Relaxed crystal structures

Pt3Au (I4/mmm), relaxed in r2SCAN:
{"group": "I4/mmm", "cell": {"a": 3.99, "c": 7.937}, "sites": [["Au", "2a", 0, 0, 0], ["Pt", "2b", 0, 0, 0.5], ["Pt", "4d", 0, 0.5, 0.25]]}

Pt3Cd (I4/mmm), relaxed in r2SCAN:
{"group": "I4/mmm", "cell": {"a": 4.015, "c": 8.002}, "sites": [["Cd", "2a", 0, 0, 0], ["Pt", "2b", 0, 0, 0.5], ["Pt", "4d", 0, 0.5, 0.25]]}

Pt3Ag (I4/mmm), relaxed in r2SCAN:
{"group": "I4/mmm", "cell": {"a": 3.967, "c": 7.961}, "sites": [["Ag", "2a", 0, 0, 0], ["Pt", "2b", 0, 0, 0.5], ["Pt", "4d", 0, 0.5, 0.25]]}

Pt3Hg (I4/mmm), relaxed in r2SCAN:
{"group": "I4/mmm", "cell": {"a": 4.053, "c": 7.98}, "sites": [["Hg", "2a", 0, 0, 0], ["Pt", "2b", 0, 0, 0.5], ["Pt", "4d", 0, 0.5, 0.25]]}
